Relaxed structures: AgAlSiTe4

One point defect at a time was put into AgAlSiTe4: Si vacancy; Te-on-Ag antisite; Li interstitial. The perfect cell has 35 atoms. Its lattice was held, and the atoms relaxed.

A neutral Si vacancy in AgAlSiTe4 (I-4), 35-atom cell, relaxed in r2SCAN:
{"group": "I-4", "cell": {"a": 13.789, "c": 11.464}, "sites": [["Ag", "2a", 0, 0, 0], ["Ag", "8g", 0.1096, 0.3188, 0.4873], ["Al", "2d", 0, 0.5, 0.75], ["Al", "8g", 0.0923, 0.8099, 0.2458], ["Si", "8g", 0.1036, 0.3026, 0.9949], ["Te", "8g", 0.0234, 0.0997, 0.6458], ["Te", "8g", 0.0379, 0.6636, 0.8587], ["Te", "8g", 0.0584, 0.6471, 0.3691], ["Te", "8g", 0.0688, 0.1614, 0.1261], ["Te", "8g", 0.2411, 0.2586, 0.8577]]}

A neutral Si vacancy in AgAlSiTe4 (I-4), 35-atom cell, relaxed in PBEsol:
{"group": "I-4", "cell": {"a": 13.454, "c": 11.423}, "sites": [["Ag", "2a", 0, 0, 0], ["Ag", "8g", 0.0989, 0.2756, 0.5104], ["Al", "2d", 0, 0.5, 0.75], ["Al", "8g", 0.0972, 0.808, 0.2473], ["Si", "8g", 0.0962, 0.306, 0.9964], ["Te", "8g", 0.0201, 0.1104, 0.6448], ["Te", "8g", 0.0496, 0.6458, 0.3711], ["Te", "8g", 0.0534, 0.6631, 0.8628], ["Te", "8g", 0.0698, 0.1595, 0.1304], ["Te", "8g", 0.2344, 0.741, 0.6385]]}

A neutral Te-on-Ag antisite in AgAlSiTe4 (I-4), 35-atom cell, spin-polarized, relaxed in r2SCAN:
35
Lattice="9.2498 3.0833 5.7321 -9.2498 -3.0833 5.7321 3.0833 -9.2498 -5.7321" pbc="T T T"
Al -0.116 -9.375 -2.805
Te 4.397 -7.798 -1.538
Te 1.76 -4.593 -1.542
Te -1.627 -7.709 -1.441
Si -3.017 -9.205 0.029
Ag 6.155 -6.238 -0.029
Si 3.124 -3.118 0
Ag 0.13 -6.143 0.088
Te -4.631 -7.965 1.547
Te -1.616 -4.503 1.529
Te 4.609 -4.5 1.515
Te 1.582 -1.801 1.461
Te -1.604 -10.621 1.588
Te 1.592 -7.974 1.594
Te 10.362 -4.184 1.848
Al -3.106 -6.232 2.839
Al 3.11 -6.224 2.844
Al 3.02 -0.06 2.834
Te 5.18 -7.562 3.939
Te -1.372 -7.717 4.186
Te -4.798 -4.709 4.176
Te 1.373 -4.741 4.204
Te 4.709 -1.6 4.181
Te -1.339 -1.535 4.15
Te 7.496 1.404 4.271
Si -0.17 -6.101 5.711
Ag -3.165 -2.993 5.662
Si 6.138 -0.127 5.668
Si -0.012 -0.046 5.742
Ag 3.03 -3.133 5.78
Te 3.232 -8.237 5.965
Te -1.627 -4.709 7.231
Te 4.645 1.258 7.215
Te 1.462 -1.401 7.298
Al -0.053 -3.114 8.643

A neutral Te-on-Ag antisite in AgAlSiTe4 (I-4), 35-atom cell, spin-polarized, relaxed in PBEsol:
35
Lattice="9.0255 3.0085 5.7114 -9.0255 -3.0085 5.7114 3.0085 -9.0255 -5.7114" pbc="T T T"
Al -0.144 -9.164 -2.773
Te 4.242 -7.523 -1.565
Te -1.633 -7.447 -1.453
Te 1.752 -4.543 -1.546
Si -2.969 -9.002 0.025
Ag 5.997 -6.076 -0.032
Si 3.053 -3.036 0.014
Ag 0.125 -6.006 0.093
Te -5.813 -11.025 0.236
Te -1.508 -4.352 1.549
Te 1.462 -1.792 1.497
Te -1.493 -10.318 1.614
Te -4.608 -7.817 1.566
Te 1.483 -7.821 1.622
Te 4.561 -4.362 1.554
Te 10.146 -4.056 1.876
Al -3.036 -6.087 2.816
Al 2.937 -0.036 2.82
Al 3.039 -6.098 2.867
Te 5.137 -7.461 3.862
Te -1.305 -7.6 4.141
Te -4.711 -4.524 4.141
Te -1.272 -1.568 4.115
Te 4.626 -1.625 4.121
Te 1.302 -4.55 4.151
Te 7.303 1.458 4.222
Si 6.005 -0.124 5.626
Si -0.171 -5.953 5.689
Ag 2.965 -3.063 5.746
Ag -3.083 -2.917 5.651
Si -0.012 -0.04 5.721
Te -1.662 -4.633 7.246
Te 4.464 1.184 7.188
Te 1.508 -1.336 7.285
Al -0.043 -3.038 8.601

A neutral Li interstitial in AgAlSiTe4 (I-4), 35-atom cell, relaxed in r2SCAN:
36
Lattice="9.2498 3.0833 5.7321 -9.2498 -3.0833 5.7321 3.0833 -9.2498 -5.7321" pbc="T T T"
Ag 3.054 -9.248 -5.704
Al -0.037 -9.359 -2.812
Te 4.436 -7.76 -1.571
Te -1.696 -7.741 -1.586
Te 1.73 -4.573 -1.571
Si -3.001 -9.245 0.008
Ag 0.011 -6.158 -0.031
Ag 6.155 -6.175 -0.031
Si 3.08 -3.065 -0.028
Te 1.558 -7.918 1.505
Te -1.549 -4.419 1.52
Te 4.608 -4.415 1.505
Te 1.584 -1.723 1.534
Te -1.536 -10.634 1.579
Te -4.482 -7.839 1.598
Te 10.649 -4.494 1.598
Al 3.083 -6.167 2.722
Al -3.046 -6.057 2.92
Al 3.098 -0.015 2.866
Te -1.387 -7.675 4.146
Te 4.768 -7.647 4.177
Te 1.398 -4.686 4.177
Te -4.84 -4.605 4.173
Te -1.327 -1.561 4.173
Te 4.816 -1.527 4.183
Te 7.517 1.527 4.183
Si -0.082 -6.171 5.74
Ag -3.083 -3.083 5.727
Si 0.003 -0.019 5.704
Si 6.167 0 5.715
Li 3.083 -6.167 5.787
Ag 3.112 -3.085 5.761
Te -1.547 -4.782 7.311
Te 1.499 -1.36 7.266
Te 4.632 1.336 7.252
Al -0.015 -3.068 8.598

A neutral Li interstitial in AgAlSiTe4 (I-4), 35-atom cell, relaxed in PBEsol:
36
Lattice="9.0255 3.0085 5.7114 -9.0255 -3.0085 5.7114 3.0085 -9.0255 -5.7114" pbc="T T T"
Al -0.051 -9.145 -2.793
Te 4.292 -7.496 -1.584
Te 1.725 -4.537 -1.584
Si -2.938 -9.02 0.014
Ag 0.013 -6.022 -0.024
Ag 6.004 -6.012 -0.024
Ag 12 -5.975 0.031
Si 3.002 -2.982 -0.024
Te 1.449 -7.775 1.536
Te -1.434 -4.273 1.536
Te 4.568 -4.259 1.536
Te -1.431 -10.342 1.595
Te 1.468 -1.7 1.556
Te 7.448 -1.692 1.595
Te -4.434 -7.695 1.654
Te 10.451 -4.339 1.654
Al 3.008 -6.017 2.691
Al -2.957 -5.897 2.919
Al 3.018 -0.009 2.862
Te -1.307 -7.558 4.11
Te 4.697 -7.531 4.123
Te 1.32 -4.503 4.123
Te 7.324 -4.476 4.11
Te -4.761 -4.42 4.124
Te -1.256 -1.597 4.124
Te 4.732 -1.562 4.145
Te 7.302 1.562 4.145
Si -0.07 -6.022 5.725
Li 3.008 -6.017 5.664
Ag 3.043 -3.05 5.743
Ag -3.008 -3.008 5.694
Si 0.007 -0.027 5.688
Si 6.017 0 5.694
Te 4.442 1.264 7.247
Te 1.54 -1.308 7.267
Al -0.01 -2.999 8.573
